Relaxed point defects in Cd2SnSiAs4 (I-4)

Each is one defect in a periodic cell, named by the atoms that it adds and removes. Nearby atoms may have rearranged, and its site needn't be the most stable one. Unless it was free, the lattice is the bulk crystal's, which may come from another functional.

One Sn vacancy (As32Cd16Si8Sn7), relaxed in r2SCAN+rVV10:
63
Lattice="-12.0009 0 0 0 -12.0009 0 18.0013 18.0013 11.447" pbc="T T T"
Sn -3.019 -8.984 0.024
Cd -6.03 -11.885 0.061
As -7.615 -7.398 1.528
As -1.609 -7.387 1.544
As 1.71 -4.653 1.479
As -4.381 -4.617 1.52
As -1.639 -1.373 1.5
As 1.618 1.413 1.519
As -7.658 -1.328 1.563
As -4.382 1.446 1.648
Cd -0.023 -3.071 2.745
Si 2.995 -6.075 2.905
Si -3.023 -6.015 2.859
Cd -6.025 -2.996 2.851
Si -2.978 -0.014 2.885
Si 2.932 0.032 2.928
Cd 0.018 3.008 2.937
Cd -6.161 2.964 3.035
As -1.647 -4.612 4.161
As 4.363 -4.642 4.19
As 1.451 -1.375 4.155
As -4.441 -1.327 4.193
As -4.383 4.593 4.22
As -1.502 1.236 4.282
As 1.671 4.543 4.352
As 4.08 1.468 4.467
Cd 2.915 -2.977 5.654
Cd 8.963 -2.979 5.701
As 0.166 0.057 5.698
Sn 5.957 0.089 5.71
Cd -2.904 2.979 5.725
Sn -0.012 6.031 5.678
Sn 5.953 5.957 5.73
Cd 2.33 2.698 6.411
As 10.758 10.47 7.038
As 4.687 10.314 7.144
As 7.391 1.634 7.248
As 4.545 4.263 7.182
As 10.715 4.392 7.243
As 1.402 7.594 7.24
As 7.38 7.568 7.25
Si 12.346 3.085 8.382
Si 12.045 9.058 8.481
Cd 9.151 12.047 8.489
Si 6.01 3.032 8.552
Cd 3.091 5.994 8.598
Cd 9.06 5.98 8.587
Si 6.047 9.003 8.568
Cd 3.267 11.808 8.74
As 10.821 13.716 9.736
As 7.447 10.434 9.836
As 7.409 4.358 9.92
As 4.645 7.675 9.935
As 10.643 7.717 9.861
As 13.368 10.422 9.904
As 4.607 13.697 9.923
As 13.375 4.508 9.972
Cd 6.023 6.002 11.438
Sn 8.994 9.027 11.421
Cd 6.016 11.995 11.422
Cd 11.95 12.058 11.428
Sn 9.123 14.989 11.372
Sn 14.945 15.053 11.439

C in place of one As atom (As23CCd12Si6Sn6, charge +1), loosely relaxed in r2SCAN+rVV10:
48
Lattice="3.0002 -9.0007 -5.7235 3.0002 9.0007 -5.7235 9.0007 -3.0002 5.7235" pbc="T T T"
Si 8.99 0.045 -8.524
Cd 5.773 -2.665 -8.225
As 4.344 1.418 -7.341
As 4.448 -4.68 -7.236
As 7.586 -1.162 -7.065
Cd 8.972 -3.028 -5.839
Cd 3.049 -8.946 -5.701
Sn 6.089 -6.015 -5.703
Cd 3.077 -2.972 -5.716
Sn 5.961 0.373 -5.564
Cd 8.609 2.794 -5.404
As 5.132 3.721 -4.678
C 6.58 2.238 -4.528
As 13.362 -4.371 -4.259
As 10.699 -1.703 -4.332
As 4.66 -7.574 -4.166
As 7.446 -4.367 -4.202
As 4.719 -1.533 -4.213
Si 6.076 -2.957 -2.908
Si 12.012 -3.029 -2.902
Cd 3.069 -5.909 -2.825
Cd 2.99 -0.071 -2.833
Si 6.123 2.778 -2.793
Cd 8.94 -6.008 -2.741
Cd 9.294 -0.24 -2.728
As 10.564 1.697 -1.557
As 7.4 4.328 -1.59
As 10.633 -10.341 -1.51
As 10.647 -4.376 -1.524
As 4.783 -4.338 -1.52
As 1.365 -1.668 -1.463
As 7.396 -1.567 -1.518
As 4.643 1.522 -1.483
As 7.266 -7.553 -1.356
Cd 11.831 -0.07 -0.08
Sn 9.031 -8.938 -0.002
Sn 3.096 -3.034 -0.048
Sn 8.973 -3.046 -0.019
Sn 8.923 2.986 0.028
Cd 5.972 -0.063 0.13
As 10.417 -7.343 1.543
As 7.573 -4.708 1.465
As 4.317 -1.431 1.649
As 10.341 -1.446 1.559
As 7.597 1.383 1.604
Si 9.01 -5.981 2.839
Cd 6.09 -3.019 2.856
Si 9.016 -0.005 2.861

C in place of one As atom (As23CCd12Si6Sn6, atomic moments summing to 0.5 μB), loosely relaxed in r2SCAN+rVV10:
48
Lattice="3.0002 -9.0007 -5.7235 3.0002 9.0007 -5.7235 9.0007 -3.0002 5.7235" pbc="T T T"
Si 9.019 0.013 -8.533
Cd 6.02 3.012 -8.495
Cd 5.795 -2.691 -8.259
As 4.439 -4.681 -7.238
As 4.483 1.269 -7.193
As 7.638 -1.236 -7.107
Cd 9.045 -3 -5.751
Cd 3.05 -8.953 -5.699
Sn 6.083 -6.016 -5.694
Cd 3.06 -2.977 -5.708
Cd 8.618 2.812 -5.38
Sn 6.237 0.312 -5.335
As 5.05 3.814 -4.621
C 6.544 2.371 -4.512
As 4.672 -7.593 -4.156
As 7.424 -4.355 -4.19
As 13.351 -4.351 -4.245
As 4.713 -1.56 -4.208
As 10.689 -1.634 -4.198
Cd 8.851 0.031 -3.178
Si 6.029 -2.978 -2.869
Cd 2.998 -0.056 -2.856
Si 11.993 2.983 -2.884
Si 12.044 -2.996 -2.834
Si 6.123 2.85 -2.768
Cd 8.934 -6.005 -2.749
As 10.498 1.594 -1.668
As 7.409 -1.565 -1.571
As 10.632 -10.353 -1.519
As 4.741 -4.373 -1.501
As 10.642 -4.373 -1.521
As 1.354 -1.667 -1.485
As 4.653 1.542 -1.484
As 7.419 4.347 -1.529
As 7.27 -7.568 -1.353
Cd 11.851 -0.122 -0.199
Sn 9.019 -8.974 0.017
Sn 3.076 -3.019 -0.044
Sn 8.976 -3.013 -0.041
Sn 8.988 2.957 0.009
Cd 6.015 -0.07 0.089
As 7.599 -4.705 1.455
As 10.355 -1.423 1.533
As 10.427 -7.38 1.553
As 4.361 -1.428 1.613
As 7.606 1.395 1.594
Cd 6.084 -3.046 2.85
Si 9.011 -0.008 2.851

C in place of one As atom (As47CCd24Si12Sn12, charge -1), relaxed in r2SCAN+rVV10:
96
Lattice="-9.0007 -9.0007 -5.7235 9.0007 -9.0007 -5.7235 6.0004 -6.0004 11.447" pbc="T T T"
As 1.635 -16.631 -9.899
Cd 0.021 -14.978 -8.538
As -4.385 -13.351 -7.24
As 1.686 -13.424 -7.156
As 1.599 -19.265 -7.135
Cd -2.986 -14.976 -5.714
Sn -5.995 -11.98 -5.703
Sn -0.002 -12.038 -5.731
Sn 5.971 -12.038 -5.72
Cd -3.005 -9.011 -5.699
Cd 3.021 -9.016 -5.686
Cd 8.995 -9.013 -5.701
Sn 0.14 -17.765 -5.502
Cd 2.706 -15.26 -5.418
C 1.179 -16.386 -4.178
As -1.27 -13.706 -4.184
As 4.585 -13.7 -4.242
As 1.358 -10.402 -4.184
As 7.358 -10.416 -4.18
As -1.382 -7.613 -4.168
As 4.678 -7.607 -4.188
As 4.556 -19.527 -4.119
As -4.621 -10.391 -4.146
Cd 2.696 -17.698 -3.065
Si 0.204 -15.26 -3.102
Si 5.987 -15.009 -2.87
Cd -2.943 -12.067 -2.874
Cd 3.018 -12.046 -2.858
Si 0.002 -9.001 -2.851
Cd 3.016 -6.008 -2.854
Cd 9.021 -11.943 -2.76
Si -5.99 -8.991 -2.804
Si 6.051 -8.986 -2.826
Cd -3.038 -6.016 -2.801
As -1.309 -16.395 -1.614
As 4.572 -16.409 -1.599
As 1.385 -13.762 -1.639
As 4.633 -22.372 -1.524
As 7.376 -13.657 -1.517
As -1.386 -10.368 -1.523
As 4.63 -10.365 -1.541
As 1.385 -7.631 -1.513
As 7.431 -7.628 -1.462
As -1.373 -4.366 -1.528
As -4.691 -7.583 -1.423
Sn -2.927 -15.022 -0.069
Cd 0.026 -12.091 -0.099
Sn 3.017 -20.973 -0.021
Cd 5.967 -18.001 -0.04
Sn 3.026 -14.995 -0.034
Sn 8.997 -15.028 0.011
Cd -5.974 -11.97 0.016
Cd 6.044 -11.962 0.004
Sn -3.032 -9.016 0.011
Sn 3.01 -9.011 -0.001
Cd 0.011 -5.984 0.025
As 4.377 -19.377 1.542
As 7.62 -16.66 1.53
As 1.637 -16.608 1.501
As -1.65 -13.358 1.496
As 4.395 -13.378 1.514
As 10.361 -13.384 1.518
As 1.624 -10.669 1.476
As 7.705 -10.571 1.506
As -1.635 -7.39 1.516
As 4.37 -7.383 1.53
As 1.625 -4.579 1.569
Cd -0.012 -14.993 2.837
Cd 12.018 -15.003 2.838
Si -3.032 -11.974 2.843
Si 3.001 -12.019 2.85
Cd 0.007 -9.024 2.832
Si 2.993 -17.985 2.86
Si 8.997 -18.04 2.89
Cd 6.011 -15.008 2.87
Si 9.004 -11.986 2.872
Cd 6.015 -9.028 2.868
Si 3.003 -5.997 2.868
As 10.424 -10.603 4.137
As 4.382 -16.636 4.207
As 10.391 -16.637 4.185
As 1.623 -13.387 4.193
As 7.638 -13.373 4.216
As -1.616 -10.646 4.19
As 4.373 -10.646 4.189
As 1.622 -7.383 4.19
As 4.39 -4.639 4.207
Sn -0.004 -12.022 5.725
Sn 5.992 -12.011 5.729
Cd 3.012 -9.004 5.734
Cd 9.007 -9.022 5.695
As 7.378 -10.393 7.249
As 4.679 -7.606 7.217
As 1.369 -10.395 7.25
Si 6.011 -9 8.58
As 7.386 -7.628 9.921

Li in place of one Cd atom (As48Cd23LiSi12Sn12, charge -1), relaxed in r2SCAN+rVV10:
96
Lattice="-9.0007 -9.0007 -5.7235 9.0007 -9.0007 -5.7235 6.0004 -6.0004 11.447" pbc="T T T"
Cd 0.044 -17.951 -11.369
As 1.603 -16.551 -9.796
Li -0.007 -15.002 -8.593
As 1.548 -13.398 -7.378
As 1.629 -19.374 -7.243
As -4.369 -13.36 -7.245
Cd 2.941 -14.952 -5.798
Sn 0.027 -12.027 -5.772
Sn -5.996 -12.003 -5.731
Sn 5.999 -12.005 -5.71
Cd -3.003 -9.005 -5.721
Cd 3.002 -9.004 -5.72
As 4.635 -19.622 -4.187
As 1.366 -16.382 -4.224
As -1.363 -13.628 -4.232
As 4.616 -13.646 -4.219
As -4.631 -10.395 -4.197
As 1.354 -10.393 -4.214
As 7.353 -10.374 -4.196
As -1.37 -7.614 -4.195
As 4.634 -7.624 -4.2
Cd 2.992 -17.989 -2.868
Si -0.001 -15.004 -2.884
Si 5.986 -15.01 -2.858
Cd -2.987 -12.019 -2.884
Cd 2.996 -12.01 -2.88
Cd 8.998 -11.989 -2.864
Si -6.006 -9.004 -2.879
Si -0.001 -9.008 -2.869
Cd -3.02 -6.002 -2.855
Cd 3.015 -6 -2.855
Si 5.998 -8.995 -2.835
As 7.455 -7.609 -1.647
As 4.625 -22.366 -1.493
As -1.379 -16.37 -1.536
As 4.626 -16.386 -1.504
As 1.375 -13.637 -1.537
As 7.377 -13.636 -1.534
As -1.382 -10.375 -1.531
As 4.609 -10.385 -1.528
As -4.631 -7.646 -1.519
As 1.381 -7.642 -1.531
As -1.384 -4.369 -1.523
Cd 6.055 -6.054 -0.073
Sn 3.02 -20.972 0.042
Sn -2.992 -15.001 0
Sn 2.991 -15.004 -0.005
Sn 9 -15.002 -0.003
Cd -0.001 -12.005 0.002
Cd 6.002 -12.004 0.01
Sn -3.006 -9.007 -0.002
Sn 3 -9.01 -0.001
Sn 8.976 -8.981 -0.043
Cd -0.004 -6.01 0.002
Cd 5.948 -18.053 0.075
As 1.616 -16.605 1.529
As 7.644 -16.626 1.518
As -1.64 -13.375 1.537
As 4.355 -13.385 1.53
As 10.369 -13.384 1.53
As 1.627 -10.617 1.535
As 7.646 -10.612 1.516
As -1.64 -7.391 1.533
As 4.377 -7.371 1.496
As 1.633 -4.618 1.523
As 4.389 -19.45 1.649
Si 3.001 -17.995 2.842
Cd 5.998 -8.999 2.844
Si 3.009 -6.002 2.85
Si 9.002 -18.003 2.883
Cd -0.012 -14.997 2.882
Cd 6.003 -15.012 2.859
Cd 12.011 -14.988 2.887
Si -3.002 -11.996 2.889
Si 2.993 -12.002 2.873
Si 9.006 -11.993 2.864
Cd -0.014 -9.01 2.887
As 4.375 -16.634 4.199
As 10.393 -16.634 4.203
As 1.609 -13.36 4.216
As 7.621 -13.365 4.195
As -1.625 -10.634 4.232
As 4.384 -10.63 4.195
As 10.394 -10.638 4.203
As 1.629 -7.365 4.192
As 4.388 -4.637 4.193
Sn 6.003 -11.997 5.727
Cd 3.002 -9 5.731
Cd 9.003 -9.004 5.72
Cd 3.006 -3.004 5.727
Sn -0.026 -12.03 5.77
As 1.363 -10.374 7.246
As 7.366 -10.376 7.261
As 4.636 -7.61 7.255
Si 6 -8.991 8.602
As 7.364 -7.619 9.951

Y in place of one Sn atom (As24Cd12Si6Sn5Y, charge -1), loosely relaxed in r2SCAN+rVV10:
48
Lattice="3.0002 -9.0007 -5.7235 3.0002 9.0007 -5.7235 9.0007 -3.0002 5.7235" pbc="T T T"
Cd 5.995 -0.013 -11.406
Cd 6.014 -2.979 -8.615
Cd 5.971 2.972 -8.579
As 7.686 -1.342 -7.397
As 4.385 -4.613 -7.258
As 4.253 1.389 -7.338
Sn 5.996 -6.009 -5.745
Cd 3.002 -2.98 -5.705
Cd 8.86 -2.958 -5.742
Y 5.976 -0.012 -5.749
Cd 3.018 2.999 -5.717
Cd 9.044 2.9 -5.62
As 10.524 -1.58 -4.275
As 4.667 -7.632 -4.202
As 7.342 -4.412 -4.181
As 13.31 -4.345 -4.172
As 4.647 4.386 -4.192
As 4.636 -1.732 -4.1
As 7.354 1.66 -4.087
Si 6.091 -9.055 -2.959
Cd 9.02 -6.002 -2.87
Si 11.891 -2.925 -2.923
Si 5.939 -3.114 -2.8
Cd 3.023 -0.053 -2.845
Cd 9.001 0.038 -2.828
Si 12.018 2.983 -2.846
Si 6.049 3.069 -2.824
Cd 9.001 6.006 -2.85
As 7.398 -7.642 -1.562
As 7.401 -1.706 -1.559
As 4.628 1.668 -1.555
As 10.642 -10.371 -1.522
As 10.614 -4.359 -1.537
As 1.384 -1.649 -1.487
As 10.628 1.651 -1.485
As 7.358 4.453 -1.452
As 4.631 -4.5 -1.434
Cd 6.074 0.023 -0.112
Sn 8.993 -9.005 -0.023
Sn 3.029 -3.029 -0.002
Sn 9.001 -3.018 0.011
Sn 8.994 3.039 -0.008
As 4.478 -1.379 1.419
As 10.366 -7.388 1.515
As 10.387 -1.402 1.541
As 7.65 1.38 1.504
As 7.651 -4.629 1.565
Si 9.017 -0.002 2.849

Y in place of one Sn atom (As24Cd12Si6Sn5Y, charge +1), loosely relaxed in r2SCAN+rVV10:
48
Lattice="3.0002 -9.0007 -5.7235 3.0002 9.0007 -5.7235 9.0007 -3.0002 5.7235" pbc="T T T"
Cd 5.993 0.01 -11.319
Cd 6.548 -3.144 -8.717
Cd 6.065 2.924 -8.44
As 7.65 -1.191 -7.278
As 4.307 1.388 -7.27
As 4.527 -4.411 -7.217
Y 4.973 -1.226 -6.788
Cd 8.943 -3.079 -6.003
Sn 6.018 -5.848 -5.572
As 10.446 -1.589 -4.404
As 6.652 0.898 -4.368
As 4.792 4.129 -4.406
As 4.674 -7.574 -4.167
As 13.308 -4.342 -4.093
As 7.469 -4.234 -4.131
As 5.077 -1.075 -3.924
Cd 8.851 0.115 -3.1
Si 11.897 -2.767 -3.002
Si 6.077 -8.996 -2.932
Si 5.949 2.693 -2.89
Cd 9.073 -5.895 -2.808
Si 11.979 2.986 -2.784
Cd 9.022 6.036 -2.762
Si 6.18 -2.822 -2.742
Cd 2.981 -0.02 -2.625
As 7.373 4.22 -1.661
As 7.449 -7.628 -1.56
As 4.678 -4.26 -1.589
As 10.482 1.625 -1.595
As 10.71 -10.308 -1.454
As 10.678 -4.195 -1.474
As 1.348 -1.678 -1.39
As 7.593 -1.542 -1.393
As 4.535 1.684 -1.332
Cd 6.259 -5.804 -0.186
Cd 11.856 -0.005 -0.112
Sn 9.004 -8.997 0.005
Cd 11.646 -6.181 -0.042
Sn 3.093 -3.007 0.034
Cd 6.072 0.037 0.018
Sn 8.976 3.028 0.025
Sn 9.104 -2.907 0.185
As 4.471 -1.374 1.526
As 7.673 -4.571 1.624
As 7.65 1.433 1.602
As 10.34 -7.475 1.693
As 10.486 -1.298 1.713
Si 9.064 0.12 2.949

Y in place of one Sn atom (As24Cd12Si6Sn5Y, atomic moments summing to 0.6 μB), loosely relaxed in r2SCAN+rVV10:
48
Lattice="3.0002 -9.0007 -5.7235 3.0002 9.0007 -5.7235 9.0007 -3.0002 5.7235" pbc="T T T"
Cd 5.994 0.024 -11.339
Cd 6.503 -3.118 -8.67
Cd 6.065 2.926 -8.464
As 7.651 -1.126 -7.3
As 4.492 -4.42 -7.224
As 4.309 1.41 -7.247
Y 4.98 -1.208 -6.764
Cd 8.894 -2.962 -5.911
Sn 6.071 -5.906 -5.699
Cd 8.881 2.759 -5.499
Cd 2.931 -3.118 -5.386
As 6.946 1.321 -4.418
As 4.79 4.232 -4.377
As 10.459 -1.534 -4.343
As 4.708 -7.564 -4.219
As 7.463 -4.321 -4.167
As 13.312 -4.287 -4.071
As 4.706 -1.585 -3.996
Si 6.122 -8.973 -2.959
Cd 8.887 0.185 -3.043
Si 11.873 -2.764 -2.948
Si 6.118 2.898 -2.92
Cd 9.095 -5.907 -2.769
Si 6.062 -3.032 -2.779
Si 11.977 3.01 -2.796
Cd 3.006 0.007 -2.733
As 7.408 4.4 -1.57
As 10.705 -10.29 -1.479
As 7.392 -7.547 -1.54
As 7.497 -1.609 -1.539
As 4.646 1.694 -1.498
As 10.511 1.678 -1.518
As 4.71 -4.436 -1.442
As 10.753 -4.277 -1.438
As 1.354 -1.63 -1.438
Cd 6.094 0.034 -0.061
Cd 11.893 0.011 -0.058
Sn 8.974 -8.969 -0.039
Sn 3.096 -2.985 -0.026
Sn 9.04 -2.967 0.072
Sn 8.98 3.088 0.058
As 7.635 -4.656 1.517
As 4.498 -1.365 1.478
As 10.405 -1.336 1.634
As 7.637 1.435 1.567
As 10.294 -7.502 1.692
Cd 6.105 -2.967 2.878
Si 9.062 0.126 2.911

Rh in place of one Sn atom (As24Cd12RhSi6Sn5, charge -1, atomic moments summing to 1.4 μB), relaxed in r2SCAN+rVV10:
48
Lattice="3.0002 -9.0007 -5.7235 3.0002 9.0007 -5.7235 9.0007 -3.0002 5.7235" pbc="T T T"
Cd 6.037 -2.989 -8.576
Si 8.972 -0.016 -8.6
Cd 5.967 2.947 -8.542
As 4.371 -4.599 -7.239
As 7.464 -1.198 -7.214
As 4.541 1.179 -7.163
Cd 8.91 -2.896 -5.774
Cd 3.091 2.907 -5.753
Cd 3.006 -8.99 -5.713
Sn 6.01 -5.972 -5.74
Rh 6.016 -0.017 -5.72
Cd 8.956 2.942 -5.681
Sn 6.005 5.973 -5.733
Cd 3.035 -2.953 -5.639
As 4.742 -1.494 -4.292
As 7.247 1.504 -4.31
As 4.646 -7.589 -4.209
As 13.372 -4.401 -4.208
As 7.36 -4.337 -4.198
As 10.637 -1.62 -4.193
As 4.648 4.355 -4.186
Cd 8.985 -5.974 -2.862
Si 5.96 -2.957 -2.877
Si 12.033 -3.009 -2.85
Cd 3.034 -0.043 -2.878
Cd 8.964 0.026 -2.91
Si 6.038 2.953 -2.877
Si 11.996 2.966 -2.852
Cd 9.011 5.979 -2.864
As 10.622 -10.363 -1.536
As 7.366 -7.627 -1.542
As 4.623 -4.385 -1.537
As 10.632 -4.381 -1.517
As 1.376 -1.645 -1.52
As 7.392 -1.637 -1.524
As 4.617 1.633 -1.526
As 10.623 1.579 -1.515
As 7.351 4.392 -1.513
Sn 8.987 -8.998 -0.014
Sn 9.01 -3.008 0.002
Cd 5.999 -0.01 -0.001
Sn 8.991 2.997 -0.009
As 10.376 -7.403 1.543
As 7.634 -4.653 1.519
As 4.364 -1.403 1.53
As 10.384 -1.387 1.536
As 7.622 1.388 1.536
Si 9.012 0.011 2.858

Rh in place of one Sn atom (As24Cd12RhSi6Sn5, charge +1), relaxed in r2SCAN+rVV10:
48
Lattice="3.0002 -9.0007 -5.7235 3.0002 9.0007 -5.7235 9.0007 -3.0002 5.7235" pbc="T T T"
Cd 5.992 -2.998 -8.559
Si 8.947 0.01 -8.553
Cd 5.994 2.981 -8.546
As 4.365 -4.61 -7.217
As 7.501 -1.266 -7.123
As 4.525 1.229 -7.126
Cd 3.019 2.976 -5.751
Sn 5.987 -5.988 -5.716
Cd 9.008 -2.987 -5.732
Cd 3.016 -2.945 -5.672
Rh 6.001 -0.025 -5.739
Cd 8.961 2.965 -5.734
As 7.19 1.485 -4.356
As 4.789 -1.475 -4.308
As 4.609 -7.606 -4.188
As 7.378 -4.364 -4.198
As 13.393 -4.398 -4.225
As 10.669 -1.621 -4.178
As 4.613 4.387 -4.205
Cd 8.995 -5.989 -2.857
Si 6.035 -2.959 -2.864
Cd 3.01 -0.005 -2.883
Cd 8.954 -0.01 -2.921
Si 5.95 2.959 -2.882
Si 11.989 2.975 -2.879
Si 12.054 -3.031 -2.837
As 1.374 -1.632 -1.556
As 10.59 1.596 -1.569
As 7.362 4.346 -1.574
As 10.619 -10.373 -1.544
As 7.372 -7.635 -1.52
As 10.627 -4.366 -1.517
As 4.607 -4.326 -1.547
As 7.385 -1.601 -1.495
As 4.597 1.612 -1.508
Sn 9.015 -9.005 -0.009
Sn 2.984 -2.985 -0.008
Sn 9.005 -2.997 0.006
Cd 0.008 0.012 -0.016
Cd 5.966 -0.009 0.045
Sn 8.981 2.989 -0.006
As 10.393 -7.397 1.545
As 7.615 -4.641 1.506
As 10.374 -1.372 1.529
As 7.62 1.388 1.54
As 4.317 -1.389 1.574
Cd 6.003 -3.006 2.853
Si 8.999 0.016 2.868

Rh in place of one Sn atom (As24Cd12RhSi6Sn5, charge -3, atomic moments summing to 1.4 μB), loosely relaxed in r2SCAN+rVV10:
48
Lattice="3.0002 -9.0007 -5.7235 3.0002 9.0007 -5.7235 9.0007 -3.0002 5.7235" pbc="T T T"
Cd 6.002 -0.013 -11.397
Cd 6.089 -2.961 -8.562
Si 8.941 -0.089 -8.551
Cd 5.915 2.896 -8.484
As 4.381 -4.606 -7.261
As 7.399 -1.183 -7.155
As 4.488 1.151 -7.121
Cd 8.864 -2.89 -5.847
Cd 3.105 2.932 -5.804
Sn 6 -6.007 -5.743
Sn 11.957 0.001 -5.728
Cd 3.022 -2.99 -5.641
Rh 6.008 0.069 -5.645
Cd 8.978 2.933 -5.643
As 4.765 -1.546 -4.366
As 4.647 -7.609 -4.171
As 7.362 -4.367 -4.22
As 10.564 -1.63 -4.242
As 7.295 1.534 -4.248
As 4.66 4.358 -4.189
As 13.346 -4.382 -4.148
Cd 3.093 -0.071 -2.955
Cd 8.987 -5.978 -2.859
Si 5.918 -2.999 -2.924
Si 11.989 -2.931 -2.851
Cd 8.985 0.05 -2.917
Si 6.099 2.987 -2.887
Cd 9.007 5.983 -2.858
Si 12.008 2.987 -2.846
As 7.357 -7.642 -1.553
As 7.375 -1.659 -1.574
As 4.628 1.651 -1.567
As 10.628 -10.366 -1.514
As 4.623 -4.429 -1.529
As 10.632 -4.377 -1.522
As 1.406 -1.622 -1.526
As 10.635 1.62 -1.502
As 7.364 4.41 -1.473
Sn 3.025 -3.037 -0.01
Sn 9.008 -2.989 -0.022
Cd 6.01 -0.001 -0.047
Sn 9.014 3.023 0.005
As 7.656 -4.629 1.523
As 4.385 -1.389 1.513
As 10.398 -1.373 1.517
As 7.632 1.379 1.525
As 10.361 -7.417 1.556
Si 9.02 -0.004 2.853

Rh in place of one Sn atom (As24Cd12RhSi6Sn5, charge -2, atomic moments summing to 2.1 μB), relaxed in r2SCAN+rVV10:
48
Lattice="3.0002 -9.0007 -5.7235 3.0002 9.0007 -5.7235 9.0007 -3.0002 5.7235" pbc="T T T"
Cd 6.018 -0.006 -11.405
Si 8.989 -0.067 -8.568
Cd 6.069 -2.962 -8.539
Cd 5.947 2.931 -8.505
As 4.388 -4.608 -7.228
As 7.532 -1.249 -7.164
As 4.485 1.224 -7.124
Cd 8.952 -2.948 -5.784
Cd 3.058 2.943 -5.769
Sn 6.01 -6.002 -5.716
Rh 6.009 -0.03 -5.729
Sn 11.99 0.003 -5.717
Sn 6.02 5.961 -5.723
Cd 3.061 -2.945 -5.629
Cd 8.953 2.908 -5.643
As 4.79 -1.527 -4.277
As 7.219 1.485 -4.298
As 4.655 -7.614 -4.162
As 7.379 -4.371 -4.191
As 13.365 -4.38 -4.161
As 10.61 -1.617 -4.198
As 4.639 4.365 -4.181
Si 5.965 -3 -2.873
Cd 3.077 -0.065 -2.896
Cd 8.951 0.049 -2.92
Si 6.05 2.96 -2.891
Cd 9.019 5.982 -2.858
Cd 9.008 -5.984 -2.842
Si 12.025 -2.945 -2.827
Si 12.01 2.977 -2.845
As 10.633 -10.372 -1.51
As 7.377 -7.64 -1.532
As 4.634 -4.418 -1.511
As 10.651 -4.371 -1.508
As 7.405 -1.658 -1.535
As 1.398 -1.638 -1.512
As 4.626 1.64 -1.531
As 10.619 1.607 -1.518
As 7.376 4.369 -1.515
Sn 9.021 -3.007 0.007
Cd 6.027 -0.006 -0.026
Sn 9.014 3.012 0.006
As 10.388 -7.394 1.547
As 7.647 -4.652 1.525
As 4.396 -1.398 1.512
As 7.644 1.38 1.54
As 10.396 -1.39 1.552
Si 9.023 0 2.876

Rh in place of one Sn atom (As24Cd12RhSi6Sn5, atomic moments summing to 0.7 μB), relaxed in r2SCAN+rVV10:
48
Lattice="3.0002 -9.0007 -5.7235 3.0002 9.0007 -5.7235 9.0007 -3.0002 5.7235" pbc="T T T"
Cd 5.998 -3.013 -8.581
Si 8.911 -0.01 -8.54
Cd 5.976 2.95 -8.514
As 4.365 -4.621 -7.231
As 7.42 -1.275 -7.149
As 4.506 1.164 -7.139
Cd 3.059 2.951 -5.761
Sn 5.994 -5.991 -5.724
Cd 3.02 -2.978 -5.66
Cd 8.947 -2.938 -5.744
Rh 6.02 0.033 -5.711
Cd 8.965 2.967 -5.705
As 4.777 -1.496 -4.357
As 7.228 1.534 -4.288
As 4.609 -7.601 -4.19
As 7.373 -4.367 -4.192
As 13.38 -4.407 -4.224
As 10.642 -1.619 -4.184
As 4.634 4.374 -4.203
Cd 8.986 -6.001 -2.855
Si 12.027 -3.038 -2.862
Si 6.01 -2.949 -2.889
Cd 3.063 -0.007 -2.912
Cd 8.964 0.019 -2.913
Si 6.014 2.995 -2.863
Si 12.001 2.984 -2.869
As 1.396 -1.616 -1.564
As 10.617 -10.371 -1.542
As 7.353 -7.64 -1.523
As 10.625 -4.388 -1.517
As 4.611 -4.334 -1.55
As 7.38 -1.604 -1.507
As 4.623 1.636 -1.519
As 10.616 1.602 -1.543
As 7.364 4.404 -1.52
Sn 8.995 -9.007 -0.01
Sn 2.987 -2.992 -0.011
Sn 9.01 -2.995 -0.008
Cd 0.005 0.005 -0.012
Cd 5.963 -0.007 0.041
Sn 8.984 2.994 -0.013
As 7.633 -4.634 1.507
As 10.384 -1.376 1.522
As 7.626 1.382 1.536
As 10.385 -7.415 1.557
As 4.306 -1.386 1.576
Cd 6.004 -3.004 2.849
Si 9.006 0.004 2.859

Mn in place of one Sn atom (As24Cd12MnSi6Sn5, charge +3, atomic moments summing to 2.5 μB), relaxed in r2SCAN+rVV10:
48
Lattice="3.0002 -9.0007 -5.7235 3.0002 9.0007 -5.7235 9.0007 -3.0002 5.7235" pbc="T T T"
Cd 6.007 -2.998 -8.546
Si 8.989 0.004 -8.517
Cd 5.998 2.964 -8.531
As 4.379 -4.611 -7.217
As 7.512 -1.259 -7.17
As 4.492 1.254 -7.158
Cd 8.953 -2.997 -5.751
Sn 6.013 -6 -5.698
Cd 3.006 -2.955 -5.675
Mn 5.985 -0.026 -5.726
Sn 12.027 -0.016 -5.7
Cd 8.969 2.955 -5.701
Cd 3.026 8.973 -5.721
As 4.798 -1.551 -4.29
As 7.198 1.525 -4.318
As 4.637 -7.632 -4.187
As 7.395 -4.384 -4.174
As 13.373 -4.361 -4.187
As 10.65 -1.649 -4.203
As 4.61 4.399 -4.198
Cd 3.019 -0.057 -2.954
Cd 8.95 0.002 -2.951
Si 6.012 -3.007 -2.854
Si 5.983 2.969 -2.876
Si 11.997 2.973 -2.883
Cd 9.015 -6.017 -2.847
Si 12.016 -3.001 -2.797
As 1.383 -1.623 -1.577
As 7.396 -1.61 -1.551
As 4.566 1.61 -1.567
As 10.58 1.605 -1.592
As 7.356 4.382 -1.559
As 10.618 -10.383 -1.545
As 7.402 -7.634 -1.491
As 4.614 -4.366 -1.519
As 10.614 -4.376 -1.507
Cd 12.03 0.009 -0.059
Sn 3.003 -2.976 0.011
Sn 8.996 -2.991 0.004
Cd 5.997 0.003 -0.004
Sn 9.003 3 0.002
As 7.622 -4.634 1.507
As 10.4 -1.354 1.493
As 4.353 -1.335 1.542
As 7.636 1.372 1.519
As 10.416 -7.399 1.558
Cd 6.006 -3.017 2.842
Si 9.032 -0.005 2.882
